Relaxed structures from a DFT study of Si on C's site near the interface of SiO2 on the polar faces of 4H-SiC

They can include metastable forms and reference structures, such as a clean host or a free molecule. Learned potentials proposed many of the starting structures, and made any amorphous part.

A periodic cell (C90H8O63Si121, charge +2), relaxed in r2SCAN:
282
Lattice="11.0972 0 0 -0.4268 11.089 0 -0.8096 0.6209 25.9901" pbc="T T T"
C 4.173 4.656 0.315
Si 2.909 5.982 0.517
C 3.278 7.779 0.469
C 4.964 1.692 0.612
C 6.227 6.906 0.638
C 10.875 0.158 0.747
C 7.968 1.065 0.739
C 1.917 2.438 0.654
C 9.987 3.069 0.741
C 8.321 9.062 0.692
C 5.347 9.887 0.749
C 2.347 10.631 0.701
C 7.077 3.932 0.758
C 9.325 6.067 0.811
C 0.223 8.33 0.795
Si 0.641 3.776 0.898
Si 3.635 2.947 1.147
Si 5.795 5.178 1.222
Si 1.469 0.74 1.336
Si 6.617 2.219 1.339
C 1.394 5.533 1.314
Si 7.934 7.345 1.323
Si 4.956 8.155 1.262
Si 1.929 8.887 1.264
Si 7.068 10.362 1.257
Si 4.059 11.1 1.321
Si 8.783 4.337 1.386
Si 10.012 9.548 1.364
Si 9.65 1.412 1.477
Si -0.118 6.654 1.519
Si 2.526 5.812 2.865
C 3.615 2.934 3.113
C 5.752 5.137 3.141
C 1.457 0.717 3.231
C 6.576 2.191 3.227
C 0.524 3.578 3.217
C 7.85 7.355 3.216
C 4.896 8.147 3.162
C 1.901 8.867 3.194
C 7.028 10.348 3.181
C 4.033 11.074 3.21
C 9.56 1.402 3.317
C 8.726 4.381 3.26
C 9.986 9.56 3.256
C -0.321 6.641 3.356
Si 3.168 1.188 3.842
Si 5.294 3.426 3.83
Si 7.449 5.623 3.841
Si 4.573 6.425 3.786
Si 6.591 8.626 3.821
Si 6.165 0.467 3.85
Si 0.143 1.923 3.905
Si 8.28 2.663 3.886
Si 2.174 3.882 3.926
Si 10.425 4.845 3.898
Si 9.507 7.867 3.918
Si 3.601 9.35 3.852
Si 0.582 10.099 3.872
Si 8.702 10.788 3.896
Si 1.269 7.292 4.007
C 6.153 0.444 5.744
C 3.166 1.196 5.746
C 5.287 3.408 5.732
C 7.419 5.623 5.736
C 4.425 6.369 5.688
C 6.564 8.591 5.724
C 3.587 9.331 5.747
C 0.168 1.908 5.795
C 8.277 2.655 5.769
C 2.302 4.107 5.778
C 10.42 4.874 5.786
C 1.443 7.13 5.819
C 9.545 7.845 5.792
C 0.603 10.06 5.766
C 8.701 10.778 5.778
Si 1.459 0.7 6.412
Si 9.553 1.415 6.399
Si 6.569 2.162 6.379
Si 3.606 2.901 6.414
Si 0.591 3.634 6.419
Si 8.703 4.382 6.382
Si 5.711 5.13 6.357
Si 2.739 5.859 6.373
Si -0.273 6.6 6.415
Si 7.831 7.353 6.377
Si 4.864 8.097 6.368
Si 1.895 8.855 6.43
Si 9.986 9.563 6.416
Si 6.995 10.302 6.4
Si 4.027 11.053 6.392
C 5.7 5.136 8.238
C 7.835 7.354 8.247
C 1.46 0.693 8.298
C 9.553 1.412 8.269
C 6.559 2.148 8.261
C 3.595 2.902 8.298
C 0.613 3.644 8.284
C 8.704 4.379 8.257
C 2.736 5.861 8.269
C -0.242 6.604 8.274
C 4.863 8.083 8.259
C 1.888 8.828 8.3
C 9.992 9.562 8.293
C 6.992 10.301 8.288
C 4.015 11.043 8.286
Si 6.969 3.877 8.849
Si 7.853 0.937 8.931
Si 1.889 2.419 8.947
Si 10.01 3.125 8.878
Si 4.015 4.627 8.93
Si 1.03 5.364 8.931
Si 9.132 6.132 8.851
Si 6.141 6.851 8.901
Si 3.171 7.586 8.929
Si 0.175 8.326 8.925
Si 8.276 9.067 8.918
Si 5.29 9.803 8.932
Si 2.316 10.552 8.938
Si -0.684 11.29 8.928
Si 4.869 1.669 8.957
C 10.028 3.11 10.735
C 6.962 3.866 10.697
C 9.139 6.135 10.693
C 7.858 0.939 10.837
C 1.889 2.426 10.845
C 4.018 4.627 10.831
C 1.034 5.36 10.833
C 6.145 6.846 10.793
C 3.174 7.583 10.828
C 0.174 8.314 10.806
C 8.277 9.062 10.807
C 5.29 9.799 10.832
C 2.31 10.543 10.817
C -0.687 11.294 10.815
C 4.863 1.666 10.877
Si 8.705 4.374 11.129
Si 1.452 0.694 11.436
Si 5.749 5.111 11.411
Si -0.279 6.578 11.423
Si 7.859 7.318 11.412
Si 1.876 8.817 11.441
Si 9.992 9.562 11.422
Si 9.564 1.442 11.485
Si 6.587 2.181 11.475
Si 3.582 2.917 11.523
Si 0.582 3.639 11.484
Si 2.745 5.862 11.478
Si 4.882 8.077 11.485
Si 7.001 10.296 11.461
Si 4.003 11.014 11.502
C 8.725 4.344 12.851
C 1.463 0.687 13.286
C 5.802 5.089 13.284
C -0.3 6.543 13.317
C 7.886 7.28 13.301
C 1.864 8.806 13.309
C 10.001 9.569 13.285
C 7.008 10.287 13.343
C 6.605 2.185 13.4
C 0.55 3.636 13.428
C 2.77 5.871 13.376
C 4.907 8.064 13.42
C 4.005 10.989 13.413
C 9.569 1.461 13.457
C 3.57 2.93 13.475
Si 7.619 5.451 13.829
Si 8.337 2.891 13.917
Si 10.178 4.806 13.883
Si 1.404 7.085 13.924
Si 9.58 7.826 13.874
Si 0.602 10.056 13.914
Si 6.154 0.434 13.984
Si 3.149 1.157 13.99
Si 0.213 1.884 14.027
Si 5.332 3.422 13.989
Si 4.541 6.309 13.95
Si 6.648 8.537 13.992
Si 8.712 10.786 13.965
Si 2.233 4.206 14.062
Si 3.542 9.225 14.057
C 8.698 4.423 15.176
H 1.241 7.159 15.37
O 9.527 7.953 15.5
O 6.045 0.42 15.591
O 2.951 1.03 15.618
O 5.502 3.63 15.614
O 4.791 6.168 15.571
O 6.981 8.565 15.618
O 0.66 10.219 15.555
O 8.719 10.521 15.592
O 0.432 1.667 15.679
O 1.986 4.483 15.669
O 3.315 8.941 15.664
Si 8.478 9.01 16.169
Si 1.527 0.545 16.259
H 8.678 4.465 16.262
Si 5.182 4.919 16.55
H 10.423 1.756 17.114
Si 2.39 5.13 17.111
O 2.429 6.745 17.101
Si 3.09 8.231 17.128
Si 6.246 0.707 17.157
O 7.466 1.753 17.302
O 3.872 4.573 17.426
O 6.279 5.275 17.672
O 8.763 8.94 17.73
O 4.91 1.387 17.777
O 4.569 8.137 17.758
O 6.133 10.354 17.841
O 1.219 11.484 17.854
O 10.028 1.49 17.955
O 2.123 9.098 18.088
O 1.482 4.548 18.313
Si 8.618 2.114 18.381
O 8.732 3.735 18.512
Si 5.602 9.026 18.614
O 8.963 6.442 18.69
Si 8.405 7.945 18.954
Si 1.488 10.303 18.965
O 6.791 8.027 19.06
Si 4.573 2.178 19.155
O 3.005 2.553 19.229
Si 5.899 5.012 19.271
O 5.5 3.454 19.404
Si 8.72 5.038 19.479
Si 1.892 3.645 19.609
O 0.08 9.961 19.67
O 8.17 1.395 19.764
H 4.852 5.903 19.76
O 4.84 9.538 19.925
O 7.252 5.191 20.145
O 0.546 2.935 20.161
O 2.505 10.65 20.199
O 4.964 1.15 20.336
O 9.071 8.519 20.299
O 9.829 4.825 20.631
Si 4.069 10.732 20.661
O 2.469 4.592 20.824
Si -0.988 9.632 20.834
Si 8.695 1.115 21.26
Si -0.489 3.547 21.258
O 9.266 10.925 21.322
O 9.556 2.42 21.705
O 1.122 6.654 21.74
Si 1.692 5.18 22.116
O -0.21 8.963 22.103
O 7.379 0.894 22.202
O 4.578 10.57 22.196
O 0.451 4.163 22.454
Si 0.27 7.58 22.753
Si 5.657 11.452 23.031
O 10.109 6.699 23.28
O 2.621 5.406 23.438
O 5.203 1.444 23.814
O 8.604 4.452 24.034
O 1.294 7.897 24.012
O 4.4 3.701 24.142
O 5.173 6.078 24.177
O 4.069 8.32 24.183
O 2.397 10.254 24.178
O 2.649 1.724 24.345
O 9.685 2.066 24.301
O 6.826 8.241 24.261
O 8.786 10.393 24.332
O 6.214 10.622 24.295
O 0.023 11.374 24.29
Si 3.857 5.154 24.441
Si 9.593 5.715 24.447
Si 2.563 8.721 24.608
Si 4.156 2.23 24.703
Si 5.42 7.576 24.739
Si 7.4 9.687 24.819
Si 1.526 11.439 24.832
Si 10.074 0.601 24.864
Si 8.682 3.137 25.002
O 7.356 2.148 25.321
O -0.261 5.092 25.273
O 8.691 6.738 25.369
H 1.127 2.956 25.551
H 4.528 10.534 25.646
H 6.315 4.52 25.654
H -0.664 8.847 25.696

A periodic cell (C90H8O63Si121, charge +3, net moment 1 μB), relaxed in r2SCAN:
282
Lattice="11.0972 0 0 -0.4268 11.089 0 -0.8096 0.6209 25.9901" pbc="T T T"
C 4.103 4.61 0.372
C 3.188 7.69 0.506
C 4.938 1.651 0.623
C 0.943 5.293 0.566
C 10.85 0.127 0.749
C 7.953 1.053 0.724
C 1.884 2.393 0.742
C 6.157 6.877 0.658
C 8.28 9.038 0.69
C 2.323 10.578 0.722
C 10 3.061 0.759
C 7.034 3.902 0.767
Si 2.742 5.866 0.751
C 9.18 6.075 0.793
C 0.185 8.305 0.783
C 5.31 9.834 0.76
Si 3.627 2.906 1.186
Si 5.737 5.147 1.243
Si 7.038 10.337 1.247
Si 6.592 2.189 1.336
Si 0.599 3.585 1.339
Si 7.851 7.334 1.325
Si 4.885 8.102 1.284
Si 1.901 8.835 1.286
Si 4.038 11.057 1.33
Si 1.458 0.672 1.351
Si 8.739 4.326 1.373
Si -0.215 6.593 1.375
Si 9.982 9.515 1.356
Si 9.627 1.376 1.472
Si 2.754 5.824 2.977
C 3.635 2.861 3.149
C 1.464 0.685 3.246
C 6.59 2.167 3.234
C 0.558 3.562 3.247
C 5.765 5.11 3.177
C 7.867 7.33 3.223
C 4.929 8.136 3.2
C 1.907 8.856 3.21
C 7.046 10.338 3.183
C 4.045 11.036 3.224
C 9.58 1.385 3.318
C 8.744 4.359 3.258
C -0.25 6.572 3.261
C 10 9.531 3.252
Si 3.192 1.155 3.842
Si 5.306 3.397 3.843
Si 7.466 5.598 3.848
Si 6.619 8.621 3.826
Si 6.174 0.445 3.851
Si 0.168 1.876 3.91
Si 8.293 2.638 3.885
Si 2.256 3.914 3.912
Si 10.439 4.839 3.896
Si 4.654 6.444 3.907
Si 9.553 7.824 3.875
Si 3.62 9.325 3.86
Si 0.606 10.066 3.868
Si 8.721 10.765 3.89
Si 1.336 7.25 3.959
C 6.598 8.577 5.742
C 6.171 0.43 5.758
C 3.185 1.172 5.755
C 0.191 1.899 5.798
C 8.296 2.64 5.781
C 5.307 3.392 5.756
C 2.322 4.093 5.794
C 10.443 4.854 5.787
C 7.447 5.6 5.756
C 4.487 6.362 5.782
C 1.462 7.106 5.805
C 9.581 7.812 5.769
C 3.609 9.308 5.764
C 0.622 10.04 5.769
C 8.725 10.766 5.784
Si 1.481 0.677 6.398
Si 9.575 1.405 6.399
Si 6.586 2.151 6.387
Si 3.618 2.879 6.404
Si 0.616 3.617 6.419
Si 8.727 4.363 6.386
Si 5.747 5.106 6.391
Si 2.762 5.844 6.366
Si -0.245 6.58 6.407
Si 7.867 7.332 6.371
Si 4.896 8.092 6.392
Si 1.909 8.828 6.413
Si 10.011 9.541 6.392
Si 7.018 10.292 6.394
Si 4.041 11.034 6.388
C 1.481 0.675 8.292
C 9.578 1.408 8.29
C 6.585 2.145 8.292
C 3.616 2.884 8.3
C 0.624 3.626 8.307
C 8.729 4.362 8.284
C 5.738 5.107 8.288
C 2.755 5.848 8.275
C -0.232 6.582 8.29
C 7.87 7.331 8.268
C 4.887 8.08 8.282
C 1.906 8.81 8.298
C 10.014 9.542 8.283
C 7.014 10.29 8.291
C 4.037 11.031 8.293
Si 7.873 0.922 8.922
Si 4.885 1.657 8.949
Si 1.912 2.397 8.927
Si 10.017 3.124 8.905
Si 7.017 3.865 8.89
Si 4.023 4.61 8.909
Si 1.052 5.352 8.919
Si 9.152 6.096 8.88
Si 6.159 6.845 8.887
Si 3.186 7.574 8.917
Si 0.195 8.309 8.909
Si 8.299 9.061 8.892
Si 5.309 9.798 8.927
Si 2.335 10.534 8.922
Si -0.658 11.27 8.904
C 7.879 0.926 10.837
C 1.918 2.401 10.831
C 10.027 3.116 10.819
C 7.019 3.864 10.793
C 4.013 4.609 10.821
C 1.051 5.347 10.833
C 9.149 6.09 10.78
C 6.155 6.846 10.788
C 3.187 7.574 10.827
C 0.191 8.297 10.806
C 8.3 9.07 10.794
C 5.306 9.796 10.834
C 2.33 10.528 10.811
C -0.656 11.27 10.798
C 4.883 1.657 10.887
Si 8.743 4.347 11.311
Si 5.723 5.107 11.338
Si 7.869 7.348 11.341
Si 1.48 0.672 11.417
Si 9.596 1.391 11.447
Si 0.64 3.614 11.445
Si -0.241 6.572 11.414
Si 1.897 8.808 11.428
Si 10.02 9.546 11.404
Si 7.009 10.289 11.446
Si 6.601 2.148 11.466
Si 3.602 2.9 11.512
Si 2.756 5.86 11.463
Si 4.885 8.081 11.469
Si 4.017 11.002 11.492
C 8.656 4.415 13.226
C 5.707 5.11 13.236
C 1.483 0.675 13.271
C -0.273 6.546 13.336
C 7.868 7.37 13.267
C 1.872 8.809 13.301
C 10.019 9.543 13.275
C 7.009 10.301 13.335
C 9.616 1.395 13.397
C 6.608 2.159 13.412
C 0.622 3.595 13.364
C 2.759 5.875 13.371
C 4.896 8.079 13.411
C 4.007 10.985 13.41
C 3.6 2.926 13.49
Si 7.381 5.671 13.482
Si 8.346 2.633 13.898
Si 10.434 4.807 13.86
Si 4.486 6.349 13.945
Si 1.436 7.108 13.936
Si 9.595 7.826 13.878
Si 0.619 10.051 13.908
Si 8.73 10.738 13.942
Si 6.138 0.407 13.995
Si 3.162 1.145 13.99
Si 0.248 1.856 14.007
Si 5.352 3.418 13.992
Si 6.608 8.592 13.99
Si 2.274 4.2 14.061
Si 3.536 9.234 14.059
C 9.057 4.065 14.88
H 1.255 7.178 15.379
O 4.789 6.177 15.547
O 9.483 7.917 15.496
O 0.656 10.221 15.546
O 6.035 0.409 15.596
O 2.954 1.024 15.612
O 5.629 3.696 15.585
O 1.924 4.502 15.647
H 8.466 4.631 15.608
O 6.964 8.575 15.603
O 8.731 10.507 15.568
O 0.44 1.672 15.654
O 3.309 8.931 15.658
Si 8.459 9.01 16.17
Si 1.529 0.546 16.256
Si 5.182 4.941 16.543
Si 2.373 5.12 17.106
O 2.446 6.735 17.094
Si 3.078 8.237 17.138
Si 6.234 0.721 17.168
H 10.451 1.835 17.163
O 7.47 1.756 17.262
O 3.853 4.516 17.338
O 6.25 5.327 17.67
O 8.743 8.96 17.723
O 4.901 1.431 17.755
O 4.557 8.157 17.762
O 1.221 11.504 17.844
O 6.11 10.373 17.857
O 10.017 1.521 17.964
O 2.092 9.106 18.071
O 1.483 4.549 18.317
Si 8.599 2.158 18.362
O 8.708 3.787 18.416
Si 5.582 9.043 18.637
O 8.951 6.473 18.657
Si 8.389 7.966 18.957
Si 1.469 10.317 18.961
O 6.776 8.04 19.054
Si 4.564 2.199 19.154
O 3.004 2.593 19.255
Si 5.894 5.034 19.279
O 5.502 3.474 19.376
Si 8.72 5.059 19.433
Si 1.879 3.672 19.648
O 0.044 9.999 19.628
O 8.123 1.482 19.751
H 4.835 5.911 19.767
O 4.819 9.542 19.947
O 7.259 5.208 20.122
O 0.54 2.942 20.188
O 2.488 10.662 20.186
O 4.961 1.151 20.307
O 9.054 8.551 20.288
O 9.831 4.828 20.57
Si 4.048 10.747 20.672
O 2.421 4.646 20.849
Si 10.078 9.687 20.807
Si 8.646 1.165 21.249
Si -0.513 3.569 21.266
O 9.22 10.978 21.263
O 9.512 2.462 21.709
O 1.032 6.69 21.746
Si 1.635 5.237 22.147
O -0.225 9.048 22.068
O 7.337 0.922 22.188
O 4.54 10.61 22.208
O 0.395 4.208 22.471
Si 0.177 7.645 22.733
Si 5.625 11.488 23.045
O 9.919 6.832 23.163
O 2.55 5.474 23.468
O 5.188 1.495 23.82
O 1.154 7.928 24.017
O 4.245 3.691 24.136
O 8.709 4.472 24.056
O 5.115 6.029 24.232
O 3.963 8.237 24.198
O 2.381 10.196 24.225
O 9.726 2.057 24.304
O 6.707 8.259 24.251
O 8.732 10.382 24.326
O 6.182 10.658 24.305
O -0.005 11.297 24.307
O 2.602 1.67 24.367
Si 9.492 5.881 24.39
Si 3.757 5.151 24.496
Si 4.094 2.218 24.713
Si 2.464 8.646 24.655
Si 5.333 7.545 24.759
Si 7.338 9.678 24.816
Si 1.499 11.377 24.854
Si 9.625 11.657 24.863
Si 8.746 3.142 25.014
O -0.211 5.561 25.187
O 7.4 2.161 25.319
O 8.522 6.786 25.337
H 0.99 3.026 25.636
H 6.263 4.499 25.661
H -0.651 8.888 25.676
H 4.48 10.478 25.657

A periodic cell (C90H8O63Si121, charge +3, net moment 1 μB), relaxed in r2SCAN:
282
Lattice="11.0972 0 0 -0.4268 11.089 0 -0.8096 0.6209 25.9901" pbc="T T T"
C 4.169 4.64 0.345
C 3.247 7.755 0.508
C 4.973 1.68 0.63
C 1.936 2.428 0.625
Si 0.685 3.791 0.559
Si 2.902 5.953 0.607
C 10.036 3.094 0.728
C 6.214 6.896 0.657
C 8.317 9.062 0.701
C 2.345 10.626 0.718
C 10.878 0.155 0.751
C 7.983 1.072 0.761
C 7.09 3.925 0.777
C 9.314 6.073 0.809
C 0.22 8.32 0.822
C 5.346 9.872 0.759
Si 3.65 2.932 1.183
Si 5.798 5.166 1.244
Si 1.469 0.736 1.347
C 1.319 5.443 1.299
Si 7.921 7.345 1.33
Si 4.941 8.141 1.283
Si 1.918 8.887 1.308
Si 7.067 10.357 1.272
Si 4.062 11.086 1.34
Si 6.626 2.214 1.36
Si 8.799 4.348 1.392
Si 10.009 9.543 1.379
Si 9.676 1.42 1.479
Si -0.136 6.64 1.535
Si 2.488 5.788 2.905
C 3.63 2.859 3.147
C 1.456 0.729 3.241
C 6.593 2.182 3.248
C 5.754 5.117 3.161
C 7.841 7.352 3.226
C 4.882 8.123 3.181
C 1.88 8.91 3.223
C 7.027 10.339 3.197
C 4.042 11.044 3.229
C 9.569 1.407 3.323
C 8.741 4.385 3.274
C 9.982 9.569 3.269
C -0.339 6.659 3.372
C 0.54 3.594 3.539
Si 3.19 1.165 3.842
Si 5.303 3.4 3.838
Si 7.447 5.618 3.849
Si 4.567 6.397 3.783
Si 6.582 8.612 3.826
Si 6.167 0.456 3.859
Si 0.149 1.872 3.936
Si 8.293 2.663 3.899
Si 9.503 7.872 3.92
Si 3.594 9.336 3.855
Si 0.596 10.104 3.869
Si 8.703 10.786 3.898
Si 2.296 3.901 3.965
Si 10.406 4.903 3.953
Si 1.304 7.289 3.978
C 4.426 6.36 5.701
C 6.566 8.586 5.741
C 6.154 0.446 5.764
C 3.17 1.189 5.76
C 0.172 1.905 5.831
C 8.283 2.662 5.793
C 5.292 3.401 5.751
C 2.322 4.11 5.836
C 10.414 4.888 5.84
C 7.421 5.62 5.758
C 1.44 7.13 5.832
C 9.542 7.851 5.807
C 3.586 9.326 5.76
C 0.602 10.064 5.777
C 8.701 10.789 5.792
Si 1.468 0.69 6.413
Si 9.553 1.421 6.416
Si 6.571 2.165 6.39
Si 3.609 2.89 6.423
Si 0.597 3.636 6.43
Si 8.7 4.387 6.406
Si 5.711 5.123 6.363
Si 2.731 5.867 6.374
Si -0.271 6.621 6.429
Si 7.837 7.352 6.385
Si 4.859 8.093 6.36
Si 1.886 8.849 6.422
Si 9.988 9.571 6.408
Si 6.995 10.303 6.395
Si 4.024 11.047 6.39
C 1.467 0.691 8.307
C 9.559 1.424 8.304
C 6.567 2.159 8.296
C 3.602 2.894 8.314
C 0.606 3.642 8.32
C 8.705 4.38 8.299
C 5.709 5.125 8.272
C 2.736 5.865 8.283
C -0.253 6.605 8.31
C 7.845 7.346 8.28
C 4.861 8.082 8.263
C 1.887 8.83 8.308
C 9.997 9.564 8.298
C 6.995 10.301 8.294
C 4.019 11.043 8.296
Si 7.854 0.935 8.928
Si 1.895 2.413 8.938
Si 9.997 3.141 8.915
Si 6.992 3.882 8.889
Si 4.003 4.625 8.911
Si 1.032 5.37 8.927
Si 9.132 6.113 8.89
Si 6.134 6.858 8.885
Si 3.166 7.589 8.919
Si 0.178 8.33 8.922
Si 8.281 9.076 8.899
Si 5.289 9.804 8.92
Si 2.319 10.548 8.932
Si -0.674 11.289 8.918
Si 4.87 1.667 8.956
C 7.863 0.937 10.844
C 1.903 2.414 10.841
C 10.01 3.13 10.829
C 6.999 3.877 10.794
C 3.997 4.621 10.825
C 1.035 5.361 10.841
C 9.132 6.103 10.789
C 6.136 6.857 10.788
C 3.172 7.587 10.831
C 0.176 8.312 10.818
C 8.285 9.083 10.8
C 5.291 9.803 10.831
C 2.315 10.542 10.82
C -0.67 11.285 10.811
C 4.869 1.667 10.893
Si 8.724 4.361 11.314
Si 5.705 5.12 11.341
Si 7.851 7.361 11.344
Si 1.466 0.685 11.427
Si -0.257 6.585 11.421
Si 1.883 8.821 11.436
Si 10.005 9.56 11.412
Si 6.994 10.299 11.448
Si 9.581 1.404 11.456
Si 6.586 2.16 11.469
Si 3.589 2.911 11.516
Si 0.624 3.627 11.453
Si 2.741 5.873 11.466
Si 4.87 8.091 11.471
Si 4.003 11.011 11.495
C 8.643 4.425 13.232
C 5.694 5.12 13.238
C 1.472 0.685 13.281
C -0.285 6.556 13.342
C 7.855 7.38 13.27
C 1.861 8.818 13.31
C 10.006 9.553 13.284
C 6.998 10.308 13.337
C 9.604 1.405 13.409
C 6.596 2.168 13.416
C 0.61 3.605 13.373
C 2.748 5.886 13.376
C 4.885 8.089 13.414
C 3.997 10.994 13.414
C 3.589 2.935 13.494
Si 7.368 5.682 13.484
Si 8.333 2.643 13.905
Si 10.42 4.817 13.865
Si 4.476 6.359 13.948
Si 1.424 7.117 13.942
Si 9.583 7.834 13.881
Si 0.608 10.059 13.916
Si 6.129 0.414 13.993
Si 3.152 1.154 13.997
Si 0.238 1.865 14.017
Si 5.342 3.427 13.994
Si 6.597 8.6 13.995
Si 8.717 10.746 13.95
Si 2.265 4.209 14.061
Si 3.528 9.244 14.062
C 9.042 4.077 14.886
H 1.244 7.184 15.386
O 4.788 6.187 15.549
O 9.473 7.92 15.499
O 6.039 0.402 15.595
O 2.949 1.029 15.62
O 5.628 3.704 15.587
O 1.928 4.506 15.649
H 8.45 4.644 15.614
O 6.955 8.577 15.608
O 0.649 10.225 15.554
O 8.718 10.51 15.577
O 0.437 1.677 15.664
O 3.312 8.941 15.665
Si 8.451 9.011 16.177
Si 1.525 0.547 16.265
Si 5.187 4.952 16.543
Si 2.381 5.127 17.102
O 2.449 6.741 17.094
Si 3.092 8.238 17.139
Si 6.254 0.698 17.164
H 10.461 1.824 17.151
O 7.484 1.74 17.264
O 3.862 4.53 17.344
O 6.262 5.332 17.667
O 8.748 8.947 17.729
O 4.921 1.393 17.763
O 4.573 8.145 17.76
O 6.144 10.349 17.844
O 1.219 11.494 17.854
O 10.034 1.503 17.954
O 2.115 9.105 18.083
O 1.491 4.547 18.308
Si 8.617 2.133 18.36
O 8.72 3.762 18.42
Si 5.603 9.029 18.631
O 8.965 6.451 18.653
Si 8.405 7.946 18.959
Si 1.485 10.311 18.97
Si 4.587 2.184 19.146
O 6.791 8.025 19.066
O 3.024 2.573 19.216
Si 5.912 5.023 19.274
O 5.522 3.462 19.354
Si 8.736 5.037 19.43
Si 1.905 3.65 19.617
O 8.155 1.442 19.749
O 0.072 9.973 19.656
H 4.854 5.896 19.774
O 4.837 9.547 19.931
O 0.567 2.915 20.149
O 7.276 5.19 20.121
O 2.507 10.665 20.193
O 4.975 1.156 20.321
O 9.085 8.511 20.293
O 9.851 4.8 20.565
Si 4.068 10.745 20.669
O 2.468 4.611 20.821
Si -0.991 9.643 20.828
Si 8.681 1.13 21.246
Si -0.477 3.536 21.236
O 9.241 10.931 21.282
O 9.56 2.422 21.692
O 1.105 6.662 21.746
Si 1.689 5.193 22.122
O -0.202 8.992 22.092
O 7.369 0.905 22.187
O 4.568 10.589 22.201
O 0.448 4.166 22.428
Si 0.241 7.594 22.746
Si 5.658 11.462 23.037
O 10.023 6.739 23.195
O 2.612 5.411 23.446
O 5.221 1.461 23.821
O 8.549 4.454 24.026
O 1.236 7.882 24.03
O 4.368 3.693 24.154
O 5.164 6.063 24.2
O 4.027 8.284 24.21
O 2.372 10.215 24.201
O 9.671 2.067 24.3
O 6.803 8.235 24.282
O 8.782 10.39 24.338
O 6.218 10.621 24.288
O 0.021 11.386 24.296
O 2.665 1.688 24.352
Si 9.53 5.743 24.357
Si 3.839 5.148 24.465
Si 2.519 8.681 24.64
Si 4.16 2.22 24.722
Si 5.396 7.565 24.762
Si 7.394 9.681 24.83
Si 1.524 11.416 24.85
Si 10.07 0.599 24.869
Si 8.66 3.135 24.993
O -0.234 5.088 25.038
O 7.348 2.157 25.338
O 8.721 6.745 25.366
H 1.241 2.854 25.537
H 6.318 4.515 25.672
H -0.653 8.841 25.721
H 4.522 10.515 25.656
